Relaxed surfaces of Tb2MgGa2 (P4/mbm)

Miller indices refer to the conventional cell with roughly a = 7.5 Å, c = 4.3 Å. A slab's termination, or an adsorbate's site, needn't be the most stable one. Unless it was free, the lattice is the bulk crystal's, which may come from another functional.

A (201) slab (16 Ga, 8 Mg and 16 Tb atoms), relaxed in r2SCAN:
40
Lattice="7.396 0 0 0 11.3097 0 0 0 25.1537" pbc="T T F"
Ga 4.698 5.593 7.752
Ga 6.396 11.248 7.752
Tb 5.022 2.559 8.035
Tb 6.072 8.214 8.035
Mg 7.368 5.001 8.599
Mg 3.726 10.656 8.599
Tb 1.208 1.676 8.854
Ga 2.764 4.277 8.89
Tb 2.49 7.33 8.854
Ga 0.934 9.931 8.89
Ga 6.485 3.026 10.486
Ga 4.609 8.681 10.486
Tb 4.933 5.61 10.855
Tb 6.161 11.265 10.855
Mg 3.693 2.399 11.131
Mg 0.005 8.053 11.131
Tb 1.326 4.89 11.635
Tb 2.372 10.545 11.635
Ga 0.911 1.851 11.865
Ga 2.787 7.506 11.865
Ga 4.609 0.603 13.289
Ga 6.485 6.258 13.289
Tb 6.07 3.22 13.519
Tb 5.024 8.874 13.519
Mg 7.391 0.056 14.022
Mg 3.703 5.711 14.022
Tb 2.463 2.5 14.299
Tb 1.235 8.154 14.299
Ga 0.911 5.083 14.667
Ga 2.787 10.738 14.667
Tb 4.906 0.779 16.3
Ga 4.632 3.833 16.264
Tb 6.188 6.434 16.3
Ga 6.462 9.488 16.264
Mg 0.028 3.108 16.555
Mg 3.67 8.763 16.555
Tb 2.374 5.55 17.119
Tb 1.324 11.205 17.119
Ga 2.698 2.517 17.402
Ga 1 8.171 17.402

A (211) slab (32 Ga, 16 Mg and 32 Tb atoms), relaxed in r2SCAN:
80
Lattice="11.3097 0 0 -4.8367 15.8149 0 0 0 25.8469" pbc="T T F"
Mg 1.651 0.513 8.133
Ga 5.463 3.898 8.734
Tb 1.711 7.427 8.713
Tb 4.883 15.286 8.663
Ga -1.361 7.625 8.791
Ga -2.614 11.72 8.794
Ga 1.879 15.514 8.756
Tb 7.211 6.315 8.952
Tb -0.805 14.102 8.985
Mg -0.793 4.941 9.094
Tb 5.662 11.431 9.144
Ga -0.289 2.173 9.166
Tb 2.398 3.63 9.166
Mg 2.484 12.825 9.176
Ga -3.89 13.871 9.216
Ga 4.212 6.014 9.274
Ga 2.969 10.07 9.283
Tb 7.971 2.462 9.453
Tb -0.079 10.363 9.5
Mg 4.766 1.425 10.146
Mg 8.144 9.377 10.36
Tb 4.838 8.357 11.138
Tb 1.637 0.434 11.231
Ga 9.915 0.92 11.238
Ga 8.655 4.853 11.188
Ga 1.818 8.841 11.314
Ga 0.582 12.708 11.267
Mg 5.667 13.821 11.603
Tb 2.466 15.233 11.642
Tb 5.634 4.575 11.692
Mg 2.471 5.942 11.681
Tb -0.739 7.289 11.679
Tb -2.456 12.495 11.761
Ga 3.01 3.094 11.943
Ga 7.465 7.081 11.87
Ga 6.258 10.945 11.932
Ga -0.587 14.953 11.894
Tb -0.025 3.541 12.016
Tb 3.218 11.428 12.126
Mg 8.116 2.484 12.904
Mg -0.007 10.373 12.943
Tb 4.892 1.428 13.721
Tb 8.135 9.315 13.831
Ga 1.852 1.912 13.914
Ga 5.099 9.762 13.904
Ga 0.644 5.775 13.977
Ga 3.86 13.719 13.953
Tb 10.565 0.362 14.086
Tb 8.848 5.568 14.168
Mg 5.639 6.915 14.166
Tb 2.475 8.282 14.155
Tb 0.806 13.438 14.205
Mg -2.395 14.851 14.244
Ga 6.291 4.015 14.533
Ga 7.528 0.148 14.58
Ga -1.805 11.937 14.609
Tb 6.472 12.423 14.616
Tb 3.271 4.5 14.709
Ga -0.545 8.004 14.659
Mg -0.035 3.48 15.487
Mg 3.344 11.431 15.701
Tb 8.188 2.493 16.347
Tb 0.139 10.395 16.394
Ga 5.141 2.787 16.564
Ga 3.898 6.843 16.573
Ga -4.147 14.801 16.631
Mg 5.625 0.032 16.67
Tb 2.447 1.426 16.703
Tb 5.711 9.226 16.681
Ga -2.911 10.683 16.681
Mg -2.408 7.916 16.753
Tb 0.898 6.542 16.895
Tb 4.078 14.57 16.861
Ga 10.723 1.137 17.052
Ga 9.47 5.231 17.056
Tb 6.399 5.429 17.134
Ga 2.646 8.959 17.112
Ga 1.394 13.157 17.091
Tb -1.61 13.386 17.184
Mg 6.459 12.343 17.714

A (001) slab (12 Ga, 6 Mg and 12 Tb atoms), relaxed in r2SCAN with the first 10 atoms held:
30
Lattice="7.396 0 0 0 7.396 0 0 0 26.0752" pbc="T T F"
Mg 0 0 11.968
Ga 4.61 0.912 11.968
Ga 0.912 2.786 11.968
Mg 3.698 3.698 11.968
Ga 6.484 4.61 11.968
Ga 2.786 6.484 11.968
Tb 2.415 1.283 14.107
Tb 6.113 2.415 14.107
Tb 1.283 4.981 14.107
Tb 4.981 6.113 14.107
Mg 0 0 7.907
Ga 4.611 0.913 7.887
Ga 0.913 2.785 7.887
Mg 3.698 3.698 7.907
Ga 6.483 4.611 7.887
Ga 2.785 6.483 7.887
Tb 2.401 1.297 9.844
Tb 6.099 2.401 9.844
Tb 1.297 4.995 9.844
Tb 4.995 6.099 9.844
Mg 0 0 16.193
Mg 3.698 3.698 16.193
Ga 4.607 0.909 16.259
Ga 0.909 2.789 16.259
Ga 6.487 4.607 16.259
Ga 2.789 6.487 16.259
Tb 2.392 1.306 18.243
Tb 6.09 2.392 18.243
Tb 1.306 5.004 18.243
Tb 5.004 6.09 18.243

A (100) slab (16 Ga, 8 Mg and 16 Tb atoms), relaxed in r2SCAN:
40
Lattice="4.2781 0 0 0 14.792 0 0 0 30.172" pbc="T T F"
Mg 2.139 11.225 7.901
Ga 2.139 13.901 8.726
Ga 2.139 6.592 8.786
Tb 0 1.196 9.016
Tb 0 8.641 9.055
Tb 0 4.896 10.081
Tb 0 12.302 10.136
Ga 2.139 2.768 10.355
Ga 2.139 10.076 10.497
Mg 2.139 0 11.419
Mg 2.139 7.382 11.483
Ga 2.139 4.621 12.251
Ga 2.139 12.017 12.323
Tb 0 2.433 12.637
Tb 0 9.844 12.727
Tb 0 6.094 13.807
Tb 0 13.508 13.811
Ga 2.139 0.904 14.159
Ga 2.139 8.309 14.176
Mg 2.139 3.694 15.051
Mg 2.139 11.098 15.121
Ga 2.139 6.483 15.996
Ga 2.139 13.888 16.013
Tb 0 1.284 16.361
Tb 0 8.698 16.365
Tb 0 4.948 17.445
Tb 0 12.359 17.535
Ga 2.139 2.775 17.849
Ga 2.139 10.171 17.921
Mg 2.139 7.41 18.689
Mg 2.139 0 18.753
Ga 2.139 4.716 19.675
Ga 2.139 12.024 19.817
Tb 0 2.49 20.037
Tb 0 9.896 20.091
Tb 0 6.151 21.117
Tb 0 13.596 21.156
Ga 2.139 0.891 21.446
Ga 2.139 8.2 21.386
Mg 2.139 3.567 22.271

A (310) slab (20 Ga, 10 Mg and 20 Tb atoms), relaxed in r2SCAN:
50
Lattice="4.2781 0 0 0 23.3882 0 0 0 25.9199" pbc="T T F"
Ga 2.139 21.032 7.828
Tb 0 9.733 8.042
Tb 0 13.578 8.011
Ga 2.139 1.808 8.311
Ga 2.139 7.589 8.294
Mg 2.139 4.683 8.367
Mg 2.139 16.369 8.418
Tb 0 22.961 8.649
Ga 2.139 11.657 8.779
Tb 0 19.139 8.777
Ga 2.139 13.991 10.007
Tb 0 6.67 10.184
Tb 0 2.74 10.275
Ga 2.139 0.555 10.623
Mg 2.139 9.364 10.64
Ga 2.139 18.173 10.608
Mg 2.139 21.057 10.687
Tb 0 15.931 10.97
Tb 0 12.034 11.098
Ga 2.139 4.653 11.207
Ga 2.139 7 12.361
Tb 0 23.031 12.541
Tb 0 19.161 12.628
Ga 2.139 16.964 12.928
Mg 2.139 2.339 12.96
Ga 2.139 11.102 12.992
Mg 2.139 14.033 12.96
Tb 0 8.905 13.292
Tb 0 5.035 13.379
Ga 2.139 21.066 13.559
Ga 2.139 0.024 14.713
Tb 0 16.032 14.822
Tb 0 12.135 14.95
Mg 2.139 7.009 15.233
Ga 2.139 4.123 15.297
Ga 2.139 9.893 15.312
Mg 2.139 18.702 15.28
Tb 0 1.938 15.645
Tb 0 21.396 15.736
Ga 2.139 14.075 15.913
Tb 0 8.927 17.143
Ga 2.139 16.409 17.141
Tb 0 5.105 17.271
Mg 2.139 11.697 17.502
Ga 2.139 2.87 17.608
Ga 2.139 20.477 17.626
Mg 2.139 23.383 17.553
Tb 0 14.488 17.909
Tb 0 18.332 17.878
Ga 2.139 7.033 18.092

A (301) slab (20 Ga, 10 Mg and 20 Tb atoms), relaxed in r2SCAN:
50
Lattice="7.396 0 0 0 14.8128 0 0 0 26.5734" pbc="T T F"
Ga 4.734 13.535 7.906
Tb 2.539 0.667 8.609
Tb 5.029 10.636 8.616
Ga 6.392 7.992 8.797
Mg 7.369 13.192 8.753
Ga 2.739 12.527 9.178
Tb 6.087 5.024 9.626
Tb 1.203 9.941 9.562
Ga 4.63 2.405 9.717
Mg 3.715 7.575 9.683
Ga 0.938 6.925 10.106
Tb 2.442 4.348 10.545
Mg 7.336 1.818 10.663
Tb 4.932 14.222 10.842
Ga 6.471 11.601 10.931
Ga 2.767 1.454 11.395
Mg 3.686 11.103 11.679
Tb 1.315 13.641 11.718
Tb 6.138 8.646 11.8
Ga 4.601 5.995 11.896
Ga 0.91 10.685 12.478
Mg 0.006 5.539 12.666
Tb 2.374 8.064 12.691
Tb 5.002 3.072 12.771
Ga 6.485 0.485 13.101
Ga 2.787 5.11 13.472
Tb 1.304 2.523 13.802
Mg 3.704 0.055 13.907
Tb 6.072 12.343 13.883
Ga 4.608 9.723 14.096
Ga 0.903 14.412 14.678
Tb 2.44 11.761 14.773
Tb 5.013 6.766 14.855
Mg 7.384 9.304 14.894
Ga 6.465 4.141 15.178
Ga 2.773 8.806 15.642
Tb 1.234 6.185 15.731
Mg 3.638 3.777 15.91
Tb 6.14 1.247 16.028
Ga 4.636 13.482 16.468
Tb 2.389 0.57 16.947
Ga 0.932 3.189 16.856
Mg 0.017 12.832 16.891
Tb 4.901 10.466 17.012
Ga 6.437 7.881 17.396
Mg 3.671 7.215 17.82
Ga 2.694 12.415 17.776
Tb 6.237 4.927 17.964
Tb 1.331 9.771 17.957
Ga 1.036 6.872 18.668
